Relaxed structures: P63/mmc Ti(0001) on P-4m2 CdZnTe2(100) [zincblende (110)]

15 cells of Ti(0001) on 4 of CdZnTe2(100), with [11-20] along [010]; the film is strained by +0.8% and +0.6% in the plane and −0.4% along its normal. The learned potential PET-MAD placed the film on the substrate, for up to three pairs of terminations. DFT then relaxed up to 6 Å on each side of the interface, with the rest of the substrate held and the rest of the film rigid, and the same atoms of each slab alone.

The strained slab of P63/mmc Ti(0001) alone (Ti75), relaxed in r2SCAN+rVV10:
75
Lattice="-8.861 0 0 -4.4305 -12.7613 0 0 0 22.4" pbc="T T F"
Ti -10.592 -11.867 6.712
Ti -7.637 -11.867 6.716
Ti -4.685 -11.865 6.711
Ti -12.068 -9.318 6.713
Ti -9.117 -9.318 6.712
Ti -6.162 -9.313 6.713
Ti -10.591 -6.766 6.715
Ti -7.638 -6.765 6.715
Ti -4.686 -6.76 6.715
Ti -9.113 -4.216 6.716
Ti -6.162 -4.212 6.714
Ti -3.208 -4.213 6.715
Ti -7.639 -1.658 6.721
Ti -4.68 -1.658 6.713
Ti -1.732 -1.658 6.712
Ti -12.065 -11.03 8.857
Ti -9.112 -11.031 8.855
Ti -6.156 -11.028 8.856
Ti -10.589 -8.479 8.858
Ti -7.636 -8.478 8.857
Ti -4.681 -8.476 8.855
Ti -9.111 -5.925 8.857
Ti -6.16 -5.925 8.858
Ti -3.204 -5.925 8.859
Ti -7.635 -3.372 8.86
Ti -4.681 -3.374 8.857
Ti -1.727 -3.372 8.856
Ti -9.113 -0.818 8.857
Ti -6.156 -0.82 8.858
Ti -3.203 -0.821 8.857
Ti -10.591 -11.883 11.201
Ti -7.638 -11.883 11.201
Ti -4.684 -11.883 11.201
Ti -12.068 -9.331 11.201
Ti -9.114 -9.331 11.201
Ti -6.161 -9.331 11.201
Ti -10.591 -6.779 11.201
Ti -7.638 -6.779 11.201
Ti -4.684 -6.779 11.201
Ti -9.115 -4.226 11.201
Ti -6.161 -4.226 11.201
Ti -3.207 -4.226 11.201
Ti -7.638 -1.674 11.201
Ti -4.684 -1.674 11.201
Ti -1.73 -1.674 11.201
Ti -12.073 -11.038 13.55
Ti -9.12 -11.038 13.55
Ti -6.166 -11.038 13.55
Ti -10.597 -8.486 13.55
Ti -7.643 -8.486 13.55
Ti -4.689 -8.486 13.55
Ti -9.12 -5.933 13.55
Ti -6.166 -5.933 13.55
Ti -3.212 -5.933 13.55
Ti -7.643 -3.381 13.55
Ti -4.689 -3.381 13.55
Ti -1.736 -3.381 13.55
Ti -9.12 -0.829 13.55
Ti -6.166 -0.829 13.55
Ti -3.212 -0.829 13.55
Ti -10.597 -11.882 15.712
Ti -7.644 -11.882 15.712
Ti -4.69 -11.882 15.712
Ti -12.074 -9.33 15.712
Ti -9.12 -9.33 15.712
Ti -6.167 -9.33 15.712
Ti -10.597 -6.777 15.712
Ti -7.644 -6.777 15.712
Ti -4.69 -6.777 15.712
Ti -9.12 -4.225 15.712
Ti -6.167 -4.225 15.712
Ti -3.213 -4.225 15.712
Ti -7.644 -1.673 15.712
Ti -4.69 -1.673 15.712
Ti -1.736 -1.673 15.712

The interface (Cd20Te40Ti75Zn20), relaxed in r2SCAN+rVV10:
155
Lattice="-8.861 0 0 -4.4305 -12.7613 0 0 0 44.8" pbc="T T F"
Te -8.863 -11.117 6.553
Te -4.432 -11.117 6.553
Te -8.863 -4.736 6.553
Te -4.432 -4.736 6.553
Zn -11.08 -9.983 7.342
Zn -6.649 -9.983 7.342
Zn -6.649 -3.603 7.342
Zn -2.219 -3.603 7.342
Cd -8.86 -12.674 8.897
Cd -4.429 -12.674 8.897
Cd -8.86 -6.293 8.897
Cd -4.429 -6.293 8.897
Te -11.077 -8.044 9.066
Te -6.646 -8.044 9.066
Te -6.646 -1.663 9.066
Te -2.216 -1.663 9.066
Te -8.861 -11.034 11.221
Te -4.431 -11.034 11.221
Zn -11.076 -9.571 11.221
Zn -6.646 -9.571 11.221
Te -8.861 -4.653 11.221
Te -4.431 -4.653 11.221
Zn -6.646 -3.19 11.221
Zn -2.215 -3.19 11.221
Te -11.076 -8.108 13.437
Te -6.646 -8.108 13.437
Cd -8.861 -6.381 13.437
Cd -4.431 -6.381 13.437
Te -6.646 -1.727 13.437
Te -2.215 -1.727 13.437
Cd -4.431 0 13.437
Cd 0 0 13.437
Te -8.861 -11.034 15.652
Te -4.431 -11.034 15.652
Zn -11.076 -9.571 15.652
Zn -6.646 -9.571 15.652
Te -8.861 -4.653 15.652
Te -4.431 -4.653 15.652
Zn -6.646 -3.19 15.652
Zn -2.215 -3.19 15.652
Te -11.076 -8.108 17.867
Te -6.646 -8.108 17.867
Cd -8.861 -6.381 17.867
Cd -4.431 -6.381 17.867
Te -6.646 -1.727 17.867
Te -2.215 -1.727 17.867
Cd -4.431 0 17.867
Cd 0 0 17.867
Te -8.861 -11.034 20.082
Te -4.431 -11.034 20.082
Zn -11.076 -9.571 20.082
Zn -6.646 -9.571 20.082
Te -8.861 -4.653 20.082
Te -4.431 -4.653 20.082
Zn -6.646 -3.19 20.082
Zn -2.215 -3.19 20.082
Cd -8.865 -6.451 22.24
Cd -4.436 -6.507 22.177
Cd -13.268 -12.714 22.328
Te -11.072 -8.155 22.33
Te -6.659 -8.175 22.343
Te -6.649 -1.708 22.29
Te -2.188 -1.691 22.309
Cd -4.434 -0.029 22.259
Te -4.327 -4.741 24.335
Te -8.785 -4.635 24.37
Zn -6.509 -3.288 24.398
Te -8.975 -11.045 24.452
Zn -6.677 -9.737 24.512
Zn -2.167 -3.223 24.482
Te -4.395 -11.073 24.605
Zn -11.118 -9.469 24.675
Te -11.098 -7.83 26.937
Cd -8.781 -5.777 26.879
Cd -4.786 -5.568 26.939
Cd -4.378 -12.507 27.022
Cd -9.101 -12.113 27.001
Te -6.862 -8.778 27.017
Te -6.339 -2.572 27.047
Te -2.241 -2.173 26.975
Ti -7.051 -11.452 29.124
Ti -8.65 -9.011 29.085
Ti -6.91 -6.48 29.1
Ti -2.522 -4.02 29.105
Ti -8.395 -3.9 29.058
Ti -4.16 -1.407 29.058
Ti -11.409 -9.238 29.241
Ti -5.458 -4.073 29.25
Ti -7.101 -1.164 29.195
Ti -5.379 -9.072 29.274
Ti -3.921 -6.59 29.34
Ti -9.905 -6.429 29.314
Ti -1.016 -1.22 29.285
Ti -9.938 -11.617 29.516
Ti -4.062 -11.518 29.523
Ti -7.043 -8.135 31.311
Ti -9.896 -3.134 31.34
Ti -7.001 -3.058 31.326
Ti -2.658 -0.452 31.337
Ti -9.963 -8.205 31.417
Ti -8.363 -5.577 31.396
Ti -3.933 -3.07 31.371
Ti -5.622 -10.781 31.509
Ti -8.396 -10.653 31.486
Ti -3.986 -8.261 31.491
Ti -5.505 -5.712 31.464
Ti -2.55 -5.572 31.462
Ti -5.481 -0.652 31.47
Ti -8.42 -0.544 31.549
Ti -11.396 -10.712 31.585
Ti -12.881 -11.595 33.754
Ti -9.927 -11.595 33.754
Ti -6.973 -11.595 33.754
Ti -11.404 -9.043 33.754
Ti -8.45 -9.043 33.754
Ti -5.497 -9.043 33.754
Ti -9.927 -6.491 33.754
Ti -6.973 -6.491 33.754
Ti -4.02 -6.491 33.754
Ti -8.45 -3.938 33.754
Ti -5.497 -3.938 33.754
Ti -2.543 -3.938 33.754
Ti -6.973 -1.386 33.754
Ti -4.02 -1.386 33.754
Ti -1.066 -1.386 33.754
Ti -11.409 -10.75 36.103
Ti -8.456 -10.75 36.103
Ti -5.502 -10.75 36.103
Ti -9.932 -8.198 36.103
Ti -6.979 -8.198 36.103
Ti -4.025 -8.198 36.103
Ti -8.456 -5.645 36.103
Ti -5.502 -5.645 36.103
Ti -2.548 -5.645 36.103
Ti -9.932 -3.093 36.103
Ti -6.979 -3.093 36.103
Ti -4.025 -3.093 36.103
Ti -8.456 -0.541 36.103
Ti -5.502 -0.541 36.103
Ti -2.548 -0.541 36.103
Ti -9.933 -11.594 38.264
Ti -6.979 -11.594 38.264
Ti -4.026 -11.594 38.264
Ti -11.41 -9.042 38.264
Ti -8.456 -9.042 38.264
Ti -5.503 -9.042 38.264
Ti -9.933 -6.489 38.264
Ti -6.979 -6.489 38.264
Ti -4.026 -6.489 38.264
Ti -8.456 -3.937 38.264
Ti -5.503 -3.937 38.264
Ti -2.549 -3.937 38.264
Ti -6.979 -1.385 38.264
Ti -4.026 -1.385 38.264
Ti -1.072 -1.385 38.264
